Relaxed structures: P-4m2 Ga2AsP(100) [zincblende (110)] on P4/n SrBr2(001)

6 cells of Ga2AsP(100) on 1 of SrBr2(001), with [010] along [100]; the film is strained by +4.3% and −1.2% in the plane and −1.1% along its normal. The learned potential PET-MAD placed the film on the substrate, for up to three pairs of terminations. DFT then relaxed up to 6 Å on each side of the interface, with the rest of the substrate held and the rest of the film rigid, and the same atoms of each slab alone.

The interface (36 As, 60 Br, 72 Ga, 36 P and 30 Sr atoms), relaxed in r2SCAN+rVV10:
234
Lattice="11.5981 0 0 0 11.5981 0 0 0 57.6" pbc="T T F"
Br 5.801 5.802 6.709
Br 2.405 4.818 7.929
Br 9.191 6.784 7.924
Br 10.686 3.169 7.958
Br 0.916 8.433 7.963
Sr 7.628 4.191 8.544
Sr 3.972 7.41 8.545
Sr 1.851 1.99 8.888
Sr 9.742 9.612 8.895
Sr 0 5.803 9.492
Br 8.168 1.005 9.565
Br 4.79 2.443 9.625
Br 6.806 9.158 9.627
Br 3.433 10.596 9.563
Br 0.001 -0.001 10.254
Br 5.799 5.8 10.397
Br 9.154 4.769 11.229
Br 2.442 6.83 11.231
Sr 5.798 0.004 11.357
Br 0.994 3.408 11.384
Br 10.605 8.193 11.387
Sr 9.836 1.864 12.122
Sr 1.763 9.741 12.123
Sr 3.95 4.086 12.175
Sr 7.644 7.516 12.178
Br 3.352 1.089 13.015
Br 6.888 2.447 13.015
Br 4.71 9.151 13.015
Br 8.246 10.509 13.015
Br 0 0 13.918
Br 5.799 5.799 13.918
Br 10.509 3.352 14.821
Br 2.447 4.71 14.821
Br 9.151 6.888 14.821
Br 1.089 8.246 14.821
Sr 1.881 1.719 15.699
Sr 7.518 3.919 15.699
Sr 4.08 7.68 15.699
Sr 9.717 9.879 15.699
Sr 0 5.799 16.457
Br 8.212 1.022 16.704
Br 4.777 2.413 16.704
Br 6.821 9.185 16.704
Br 3.386 10.576 16.704
Br 0 0 17.46
Br 5.799 5.799 17.46
Br 1.022 3.386 18.216
Br 9.185 4.777 18.216
Br 2.413 6.821 18.216
Br 10.576 8.212 18.216
Sr 5.799 0 18.464
Sr 9.879 1.881 19.221
Sr 3.919 4.08 19.221
Sr 7.68 7.518 19.221
Sr 1.719 9.717 19.221
Br 3.352 1.089 20.1
Br 6.888 2.447 20.1
Br 4.71 9.151 20.1
Br 8.246 10.509 20.1
Br 0 0 21.003
Br 5.799 5.799 21.003
Br 10.509 3.352 21.906
Br 2.447 4.71 21.906
Br 9.151 6.888 21.906
Br 1.089 8.246 21.906
Sr 1.763 1.782 22.665
Sr 9.819 9.818 22.662
Sr 7.445 3.922 22.927
Sr 4.134 7.666 22.957
Br 8.298 0.954 23.434
Sr 0.002 5.808 23.473
Br 3.267 10.664 23.494
Br 4.621 2.46 23.604
Br 6.967 9.098 23.562
Br 11.56 0.004 24.448
Br 5.791 5.766 24.915
Sr 5.817 11.575 24.973
Br 1.11 3.276 25.338
Br 9.328 4.95 25.348
Br 2.236 6.69 25.349
Br 10.515 8.321 25.323
Sr 9.848 1.986 26.102
Sr 1.743 9.688 26.114
Br 4.739 8.906 26.194
Br 6.884 2.613 26.255
Sr 3.997 3.618 26.427
Sr 7.63 7.913 26.386
Br 8.155 10.998 26.987
Br 3.894 0.516 27.387
Br 0.318 0.445 27.766
P 9.825 3.406 29.237
P 2.158 3.493 29.282
P 6.056 9.115 29.298
P 9.896 9.075 29.31
P 2.123 9.191 29.272
P 5.874 3.506 29.354
Ga 4.103 10.453 29.471
Ga 7.988 10.378 29.575
Ga 0.171 10.456 29.636
Ga 0.165 4.598 29.764
Ga 7.888 4.578 29.813
Ga 4.009 4.684 30.014
As 4.065 0.561 31.245
As 7.924 0.613 31.212
Ga 2.137 2.063 31.24
As 0.184 0.593 31.347
Ga 5.96 2.082 31.278
Ga 9.863 2.091 31.266
As 0.197 6.425 31.325
As 7.934 6.437 31.334
Ga 9.874 7.923 31.32
Ga 2.106 7.962 31.269
Ga 6.031 7.976 31.329
As 4.062 6.545 31.437
P 2.138 3.466 33.222
P 5.997 3.478 33.244
P 9.864 3.486 33.232
Ga 4.051 10.711 33.236
Ga 7.932 10.737 33.218
Ga 0.211 4.882 33.255
Ga 4.061 4.882 33.283
Ga 7.929 4.885 33.261
P 2.114 9.309 33.252
P 6.003 9.332 33.278
P 9.854 9.308 33.266
Ga 0.19 10.707 33.278
As 0.196 0.609 35.183
As 4.062 0.609 35.183
As 7.928 0.609 35.183
Ga 2.13 2.102 35.181
Ga 5.996 2.102 35.181
Ga 9.862 2.102 35.181
As 0.196 6.408 35.183
As 4.062 6.408 35.183
As 7.928 6.408 35.183
Ga 2.13 7.901 35.181
Ga 5.996 7.901 35.181
Ga 9.862 7.901 35.181
P 2.131 3.509 37.114
P 5.997 3.509 37.114
P 9.863 3.509 37.114
Ga 0.199 4.915 37.117
Ga 4.065 4.915 37.117
Ga 7.931 4.915 37.117
P 2.131 9.308 37.114
P 5.997 9.308 37.114
P 9.863 9.308 37.114
Ga 0.199 10.714 37.117
Ga 4.065 10.714 37.117
Ga 7.931 10.714 37.117
Ga 2.13 2.102 39.048
Ga 5.996 2.102 39.048
Ga 9.862 2.102 39.048
Ga 2.13 7.901 39.048
Ga 5.996 7.901 39.048
Ga 9.862 7.901 39.048
As 0.196 0.609 39.051
As 4.062 0.609 39.051
As 7.928 0.609 39.051
As 0.196 6.408 39.051
As 4.062 6.408 39.051
As 7.928 6.408 39.051
P 2.131 3.509 40.982
P 5.997 3.509 40.982
P 9.863 3.509 40.982
Ga 0.199 4.915 40.985
Ga 4.065 4.915 40.985
Ga 7.931 4.915 40.985
P 2.131 9.308 40.982
P 5.997 9.308 40.982
P 9.863 9.308 40.982
Ga 0.199 10.714 40.985
Ga 4.065 10.714 40.985
Ga 7.931 10.714 40.985
As 0.196 0.609 42.918
As 4.062 0.609 42.918
As 7.928 0.609 42.918
Ga 2.13 2.102 42.916
Ga 5.996 2.102 42.916
Ga 9.862 2.102 42.916
As 0.196 6.408 42.918
As 4.062 6.408 42.918
As 7.928 6.408 42.918
Ga 2.13 7.901 42.916
Ga 5.996 7.901 42.916
Ga 9.862 7.901 42.916
P 2.131 3.509 44.85
P 5.997 3.509 44.85
P 9.863 3.509 44.85
P 2.131 9.308 44.85
P 5.997 9.308 44.85
P 9.863 9.308 44.85
Ga 0.199 4.915 44.853
Ga 4.065 4.915 44.853
Ga 7.931 4.915 44.853
Ga 0.199 10.714 44.853
Ga 4.065 10.714 44.853
Ga 7.931 10.714 44.853
As 0.197 0.578 46.81
As 4.063 0.578 46.81
As 7.929 0.578 46.81
Ga 2.132 2.088 46.759
Ga 5.998 2.088 46.759
Ga 9.864 2.088 46.759
As 0.197 6.377 46.81
As 4.063 6.377 46.81
As 7.929 6.377 46.81
Ga 2.132 7.887 46.759
Ga 5.998 7.887 46.759
Ga 9.864 7.887 46.759
P 2.128 3.521 48.69
P 5.994 3.521 48.69
P 9.86 3.521 48.69
P 2.128 9.32 48.69
P 5.994 9.32 48.69
P 9.86 9.32 48.69
Ga 0.199 4.921 48.824
Ga 4.064 4.921 48.824
Ga 7.931 4.921 48.824
Ga 0.199 10.72 48.824
Ga 4.064 10.72 48.824
Ga 7.931 10.72 48.824
Ga 2.123 1.696 50.163
Ga 5.989 1.696 50.163
Ga 9.855 1.696 50.163
Ga 2.123 7.495 50.163
Ga 5.989 7.495 50.163
Ga 9.855 7.495 50.163
As 0.189 0.479 50.896
As 4.055 0.479 50.896
As 7.921 0.479 50.896
As 0.189 6.278 50.896
As 4.055 6.278 50.896
As 7.921 6.278 50.896

The strained slab of P-4m2 Ga2AsP(100) [zincblende (110)] alone (36 As, 72 Ga and 36 P atoms), relaxed in r2SCAN+rVV10:
144
Lattice="11.5981 0 0 0 11.5981 0 0 0 35.84" pbc="T T F"
P 2.125 3.376 7.104
P 5.993 3.375 7.103
P 9.857 3.374 7.101
P 2.125 9.173 7.104
P 5.991 9.176 7.103
P 9.858 9.173 7.102
Ga 0.192 4.539 7.646
Ga 4.06 4.539 7.647
Ga 7.926 4.539 7.647
Ga 0.192 10.337 7.649
Ga 4.058 10.338 7.647
Ga 7.926 10.338 7.648
Ga 2.131 2.113 9.12
Ga 5.997 2.113 9.12
Ga 9.863 2.113 9.119
Ga 2.13 7.912 9.12
Ga 5.997 7.913 9.119
Ga 9.863 7.911 9.119
As 0.196 0.623 9.152
As 4.063 0.623 9.152
As 7.929 0.624 9.152
As 0.197 6.422 9.151
As 4.062 6.423 9.151
As 7.928 6.423 9.152
P 2.132 3.492 11.094
P 5.997 3.491 11.095
P 9.864 3.492 11.094
Ga 0.201 4.903 11.101
Ga 4.067 4.904 11.101
Ga 7.932 4.903 11.101
P 2.132 9.291 11.095
P 5.998 9.291 11.095
P 9.863 9.29 11.095
Ga 0.2 10.701 11.101
Ga 4.066 10.702 11.102
Ga 7.933 10.702 11.102
As 0.198 0.608 13.026
As 4.064 0.608 13.026
As 7.93 0.608 13.026
Ga 2.132 2.101 13.024
Ga 5.998 2.101 13.024
Ga 9.864 2.101 13.024
As 0.198 6.407 13.026
As 4.064 6.407 13.026
As 7.93 6.407 13.026
Ga 2.132 7.9 13.024
Ga 5.998 7.9 13.024
Ga 9.864 7.9 13.024
P 2.132 3.508 14.958
P 5.998 3.508 14.958
P 9.864 3.508 14.958
Ga 0.201 4.914 14.96
Ga 4.067 4.914 14.96
Ga 7.933 4.914 14.96
P 2.132 9.307 14.958
P 5.998 9.307 14.958
P 9.864 9.307 14.958
Ga 0.201 10.713 14.96
Ga 4.067 10.713 14.96
Ga 7.933 10.713 14.96
As 0.198 0.608 16.894
As 4.064 0.608 16.894
As 7.93 0.608 16.894
Ga 2.132 2.101 16.892
Ga 5.998 2.101 16.892
Ga 9.864 2.101 16.892
As 0.198 6.407 16.894
As 4.064 6.407 16.894
As 7.93 6.407 16.894
Ga 2.132 7.9 16.892
Ga 5.998 7.9 16.892
Ga 9.864 7.9 16.892
P 2.132 3.508 18.825
P 5.998 3.508 18.825
P 9.864 3.508 18.825
Ga 0.201 4.914 18.828
Ga 4.067 4.914 18.828
Ga 7.933 4.914 18.828
P 2.132 9.307 18.825
P 5.998 9.307 18.825
P 9.864 9.307 18.825
Ga 0.201 10.713 18.828
Ga 4.067 10.713 18.828
Ga 7.933 10.713 18.828
As 0.198 0.608 20.761
As 4.064 0.608 20.761
As 7.93 0.608 20.761
Ga 2.132 2.101 20.759
Ga 5.998 2.101 20.759
Ga 9.864 2.101 20.759
As 0.198 6.407 20.761
As 4.064 6.407 20.761
As 7.93 6.407 20.761
Ga 2.132 7.9 20.759
Ga 5.998 7.9 20.759
Ga 9.864 7.9 20.759
P 2.132 3.508 22.693
P 5.998 3.508 22.693
P 9.864 3.508 22.693
Ga 0.201 4.914 22.696
Ga 4.067 4.914 22.696
Ga 7.933 4.914 22.696
P 2.132 9.307 22.693
P 5.998 9.307 22.693
P 9.864 9.307 22.693
Ga 0.201 10.713 22.696
Ga 4.067 10.713 22.696
Ga 7.933 10.713 22.696
Ga 2.134 2.087 24.602
Ga 6 2.087 24.602
Ga 9.866 2.087 24.602
Ga 2.134 7.886 24.602
Ga 6 7.886 24.602
Ga 9.866 7.886 24.602
As 0.199 0.577 24.653
As 4.065 0.577 24.653
As 7.931 0.577 24.653
As 0.199 6.376 24.653
As 4.065 6.376 24.653
As 7.931 6.376 24.653
P 2.13 3.52 26.533
P 5.996 3.52 26.533
P 9.862 3.52 26.533
P 2.13 9.319 26.533
P 5.996 9.319 26.533
P 9.862 9.319 26.533
Ga 0.201 4.919 26.667
Ga 4.066 4.919 26.667
Ga 7.933 4.919 26.667
Ga 0.201 10.718 26.667
Ga 4.066 10.718 26.667
Ga 7.933 10.718 26.667
Ga 2.125 1.695 28.006
Ga 5.991 1.695 28.006
Ga 9.857 1.695 28.006
Ga 2.125 7.494 28.006
Ga 5.991 7.494 28.006
Ga 9.857 7.494 28.006
As 0.191 0.478 28.739
As 4.057 0.478 28.739
As 7.923 0.478 28.739
As 0.191 6.277 28.739
As 4.057 6.277 28.739
As 7.923 6.277 28.739

The interface (36 As, 60 Br, 72 Ga, 36 P and 30 Sr atoms), relaxed in r2SCAN+rVV10:
234
Lattice="11.5981 0 0 0 11.5981 0 0 0 57.6" pbc="T T F"
Br 5.801 5.802 6.709
Br 2.405 4.818 7.929
Br 9.191 6.784 7.923
Br 10.686 3.169 7.958
Br 0.916 8.433 7.963
Sr 7.628 4.191 8.544
Sr 3.972 7.41 8.545
Sr 1.851 1.99 8.888
Sr 9.742 9.612 8.895
Sr 0 5.803 9.492
Br 8.168 1.005 9.565
Br 4.79 2.443 9.625
Br 6.806 9.158 9.626
Br 3.433 10.596 9.563
Br 0.001 -0.001 10.253
Br 5.799 5.8 10.397
Br 9.154 4.769 11.228
Br 2.442 6.83 11.23
Sr 5.798 0.004 11.356
Br 0.994 3.408 11.384
Br 10.605 8.193 11.387
Sr 9.836 1.864 12.122
Sr 1.763 9.741 12.123
Sr 3.95 4.086 12.175
Sr 7.644 7.516 12.178
Br 3.352 1.089 13.014
Br 6.888 2.447 13.014
Br 4.71 9.151 13.014
Br 8.246 10.509 13.014
Br 0 0 13.917
Br 5.799 5.799 13.917
Br 10.509 3.352 14.82
Br 2.447 4.71 14.82
Br 9.151 6.888 14.82
Br 1.089 8.246 14.82
Sr 1.881 1.719 15.699
Sr 7.518 3.919 15.699
Sr 4.08 7.68 15.699
Sr 9.717 9.879 15.699
Sr 0 5.799 16.456
Br 8.212 1.022 16.704
Br 4.777 2.413 16.704
Br 6.821 9.185 16.704
Br 3.386 10.576 16.704
Br 0 0 17.46
Br 5.799 5.799 17.46
Br 1.022 3.386 18.216
Br 9.185 4.777 18.216
Br 2.413 6.821 18.216
Br 10.576 8.212 18.216
Sr 5.799 0 18.464
Sr 9.879 1.881 19.221
Sr 3.919 4.08 19.221
Sr 7.68 7.518 19.221
Sr 1.719 9.717 19.221
Br 3.352 1.089 20.1
Br 6.888 2.447 20.1
Br 4.71 9.151 20.1
Br 8.246 10.509 20.1
Br 0 0 21.003
Br 5.799 5.799 21.003
Br 10.509 3.352 21.906
Br 2.447 4.71 21.906
Br 9.151 6.888 21.906
Br 1.089 8.246 21.906
Sr 1.761 1.783 22.666
Sr 9.822 9.819 22.661
Sr 7.449 3.913 22.923
Sr 4.136 7.674 22.955
Br 8.293 0.943 23.458
Sr 0 5.801 23.476
Br 3.268 10.672 23.504
Br 4.619 2.445 23.607
Br 6.965 9.119 23.554
Br 11.568 0 24.472
Br 5.795 5.763 24.891
Sr 5.807 11.571 25.031
Br 9.334 4.921 25.345
Br 2.238 6.676 25.346
Br 10.522 8.317 25.315
Br 1.1 3.253 25.35
Sr 9.824 1.93 26.114
Sr 1.749 9.695 26.117
Br 4.734 8.89 26.175
Br 6.866 2.619 26.254
Sr 7.643 7.903 26.344
Sr 3.981 3.638 26.396
Br 8.092 10.989 27.094
Br 3.867 0.468 27.496
Br 0.236 0.344 27.867
As 9.751 3.313 29.266
As 2.079 3.374 29.285
As 5.985 8.947 29.317
As 9.831 8.901 29.311
As 2.062 9.013 29.292
As 5.815 3.387 29.367
Ga 4.032 10.389 29.634
Ga 7.921 10.285 29.776
Ga 0.113 10.373 29.781
Ga 0.099 4.538 29.97
Ga 7.817 4.528 30.02
Ga 3.935 4.588 30.191
Ga 2.065 1.836 31.285
Ga 5.901 1.852 31.329
Ga 9.798 1.862 31.314
P 3.998 0.433 31.371
P 7.862 0.471 31.357
Ga 2.047 7.717 31.356
Ga 5.95 7.728 31.408
Ga 9.804 7.681 31.387
P 0.118 0.452 31.455
P 0.131 6.289 31.498
P 7.863 6.3 31.517
P 3.99 6.384 31.59
As 2.069 3.317 33.31
As 5.932 3.328 33.335
As 9.799 3.335 33.324
As 2.046 9.175 33.344
Ga 0.143 4.835 33.399
Ga 3.993 4.837 33.423
Ga 7.865 4.836 33.408
As 5.931 9.193 33.371
As 9.789 9.17 33.353
Ga 0.121 10.678 33.393
Ga 3.982 10.676 33.358
Ga 7.864 10.691 33.351
P 0.129 0.473 35.298
P 3.995 0.473 35.298
P 7.861 0.473 35.298
Ga 2.064 1.879 35.301
Ga 5.93 1.879 35.301
Ga 9.796 1.879 35.301
P 0.129 6.271 35.298
P 3.995 6.271 35.298
P 7.861 6.271 35.298
Ga 2.064 7.678 35.301
Ga 5.93 7.678 35.301
Ga 9.796 7.678 35.301
As 2.06 3.371 37.234
As 5.926 3.371 37.234
As 9.792 3.371 37.234
Ga 0.128 4.864 37.232
Ga 3.994 4.864 37.232
Ga 7.86 4.864 37.232
As 2.06 9.17 37.234
As 5.926 9.17 37.234
As 9.792 9.17 37.234
Ga 0.128 10.663 37.232
Ga 3.994 10.663 37.232
Ga 7.86 10.663 37.232
P 0.129 0.473 39.166
P 3.995 0.473 39.166
P 7.861 0.473 39.166
Ga 2.064 1.879 39.168
Ga 5.93 1.879 39.168
Ga 9.796 1.879 39.168
P 0.129 6.271 39.166
P 3.995 6.271 39.166
P 7.861 6.271 39.166
Ga 2.064 7.678 39.168
Ga 5.93 7.678 39.168
Ga 9.796 7.678 39.168
As 2.06 3.371 41.102
As 5.926 3.371 41.102
As 9.792 3.371 41.102
Ga 0.128 4.864 41.1
Ga 3.994 4.864 41.1
Ga 7.86 4.864 41.1
As 2.06 9.17 41.102
As 5.926 9.17 41.102
As 9.792 9.17 41.102
Ga 0.128 10.663 41.1
Ga 3.994 10.663 41.1
Ga 7.86 10.663 41.1
P 0.129 0.473 43.033
P 3.995 0.473 43.033
P 7.861 0.473 43.033
Ga 2.064 1.879 43.036
Ga 5.93 1.879 43.036
Ga 9.796 1.879 43.036
P 0.129 6.271 43.033
P 3.995 6.271 43.033
P 7.861 6.271 43.033
Ga 2.064 7.678 43.036
Ga 5.93 7.678 43.036
Ga 9.796 7.678 43.036
As 2.06 3.371 44.97
As 5.926 3.371 44.97
As 9.792 3.371 44.97
Ga 0.128 4.864 44.967
Ga 3.994 4.864 44.967
Ga 7.86 4.864 44.967
As 2.06 9.17 44.97
As 5.926 9.17 44.97
As 9.792 9.17 44.97
Ga 0.128 10.663 44.967
Ga 3.994 10.663 44.967
Ga 7.86 10.663 44.967
P 0.128 0.455 46.898
P 3.994 0.455 46.898
P 7.86 0.455 46.898
Ga 2.063 1.867 46.893
Ga 5.929 1.867 46.893
Ga 9.795 1.867 46.893
P 0.128 6.254 46.898
P 3.994 6.254 46.898
P 7.86 6.254 46.898
Ga 2.063 7.666 46.893
Ga 5.929 7.666 46.893
Ga 9.795 7.666 46.893
As 2.059 3.386 48.843
As 5.925 3.386 48.843
As 9.791 3.386 48.843
As 2.059 9.185 48.843
As 5.925 9.185 48.843
As 9.791 9.185 48.843
Ga 0.127 4.875 48.873
Ga 3.993 4.875 48.873
Ga 7.859 4.875 48.873
Ga 0.127 10.674 48.873
Ga 3.993 10.674 48.873
Ga 7.859 10.674 48.873
Ga 2.055 1.501 50.346
Ga 5.921 1.501 50.346
Ga 9.787 1.501 50.346
Ga 2.055 7.3 50.346
Ga 5.921 7.3 50.346
Ga 9.787 7.3 50.346
P 0.122 0.337 50.89
P 3.988 0.337 50.89
P 7.854 0.337 50.89
P 0.122 6.136 50.89
P 3.988 6.136 50.89
P 7.854 6.136 50.89

The strained slab of P-4m2 Ga2AsP(100) [zincblende (110)] alone (36 As, 72 Ga and 36 P atoms), relaxed in r2SCAN+rVV10:
144
Lattice="11.5981 0 0 0 11.5981 0 0 0 35.84" pbc="T T F"
As 2.055 3.236 7.103
As 5.92 3.236 7.103
As 9.786 3.236 7.103
As 2.054 9.035 7.103
As 5.92 9.036 7.104
As 9.786 9.036 7.104
Ga 0.122 4.455 7.834
Ga 3.988 4.455 7.834
Ga 7.854 4.455 7.834
Ga 0.122 10.255 7.833
Ga 3.988 10.254 7.833
Ga 7.854 10.255 7.833
Ga 2.063 1.883 9.177
Ga 5.929 1.884 9.177
Ga 9.795 1.884 9.177
Ga 2.063 7.683 9.177
Ga 5.929 7.683 9.177
Ga 9.795 7.683 9.177
P 0.128 0.482 9.305
P 3.994 0.482 9.305
P 7.86 0.482 9.305
P 0.128 6.281 9.306
P 3.994 6.281 9.306
P 7.86 6.281 9.306
As 2.062 3.345 11.189
As 5.928 3.345 11.189
As 9.794 3.345 11.189
Ga 0.13 4.855 11.238
Ga 3.996 4.855 11.238
Ga 7.862 4.855 11.238
As 2.062 9.145 11.189
As 5.928 9.145 11.189
As 9.794 9.145 11.189
Ga 0.13 10.655 11.238
Ga 3.996 10.655 11.238
Ga 7.862 10.655 11.238
P 0.129 0.475 13.146
P 3.995 0.475 13.146
P 7.861 0.475 13.146
Ga 2.064 1.881 13.148
Ga 5.93 1.881 13.148
Ga 9.796 1.881 13.148
P 0.129 6.274 13.146
P 3.995 6.274 13.146
P 7.861 6.274 13.146
Ga 2.064 7.68 13.148
Ga 5.93 7.68 13.148
Ga 9.796 7.68 13.148
As 2.06 3.373 15.082
As 5.926 3.373 15.082
As 9.792 3.373 15.082
Ga 0.129 4.866 15.08
Ga 3.994 4.866 15.08
Ga 7.861 4.866 15.08
As 2.06 9.172 15.082
As 5.926 9.172 15.082
As 9.792 9.172 15.082
Ga 0.129 10.665 15.08
Ga 3.994 10.665 15.08
Ga 7.861 10.665 15.08
P 0.129 0.475 17.013
P 3.995 0.475 17.013
P 7.861 0.475 17.013
Ga 2.064 1.881 17.016
Ga 5.93 1.881 17.016
Ga 9.796 1.881 17.016
P 0.129 6.274 17.013
P 3.995 6.274 17.013
P 7.861 6.274 17.013
Ga 2.064 7.68 17.016
Ga 5.93 7.68 17.016
Ga 9.796 7.68 17.016
As 2.06 3.373 18.95
As 5.926 3.373 18.95
As 9.792 3.373 18.95
Ga 0.129 4.866 18.947
Ga 3.994 4.866 18.947
Ga 7.861 4.866 18.947
As 2.06 9.172 18.95
As 5.926 9.172 18.95
As 9.792 9.172 18.95
Ga 0.129 10.665 18.947
Ga 3.994 10.665 18.947
Ga 7.861 10.665 18.947
P 0.129 0.475 20.881
P 3.995 0.475 20.881
P 7.861 0.475 20.881
Ga 2.064 1.881 20.884
Ga 5.93 1.881 20.884
Ga 9.796 1.881 20.884
P 0.129 6.274 20.881
P 3.995 6.274 20.881
P 7.861 6.274 20.881
Ga 2.064 7.68 20.884
Ga 5.93 7.68 20.884
Ga 9.796 7.68 20.884
As 2.06 3.373 22.817
As 5.926 3.373 22.817
As 9.792 3.373 22.817
Ga 0.129 4.866 22.815
Ga 3.994 4.866 22.815
Ga 7.861 4.866 22.815
As 2.06 9.172 22.817
As 5.926 9.172 22.817
As 9.792 9.172 22.817
Ga 0.129 10.665 22.815
Ga 3.994 10.665 22.815
Ga 7.861 10.665 22.815
P 0.128 0.457 24.746
P 3.994 0.457 24.746
P 7.86 0.457 24.746
Ga 2.063 1.869 24.741
Ga 5.929 1.869 24.741
Ga 9.795 1.869 24.741
P 0.128 6.256 24.746
P 3.994 6.256 24.746
P 7.86 6.256 24.746
Ga 2.063 7.668 24.741
Ga 5.929 7.668 24.741
Ga 9.795 7.668 24.741
As 2.059 3.388 26.691
As 5.925 3.388 26.691
As 9.791 3.388 26.691
Ga 0.128 4.877 26.721
Ga 3.994 4.877 26.721
Ga 7.86 4.877 26.721
As 2.059 9.187 26.691
As 5.925 9.187 26.691
As 9.791 9.187 26.691
Ga 0.128 10.676 26.721
Ga 3.994 10.676 26.721
Ga 7.86 10.676 26.721
Ga 2.056 1.503 28.194
Ga 5.922 1.503 28.194
Ga 9.788 1.503 28.194
Ga 2.056 7.303 28.194
Ga 5.922 7.303 28.194
Ga 9.788 7.303 28.194
P 0.122 0.339 28.737
P 3.988 0.339 28.737
P 7.854 0.339 28.737
P 0.122 6.138 28.737
P 3.988 6.138 28.737
P 7.854 6.138 28.737
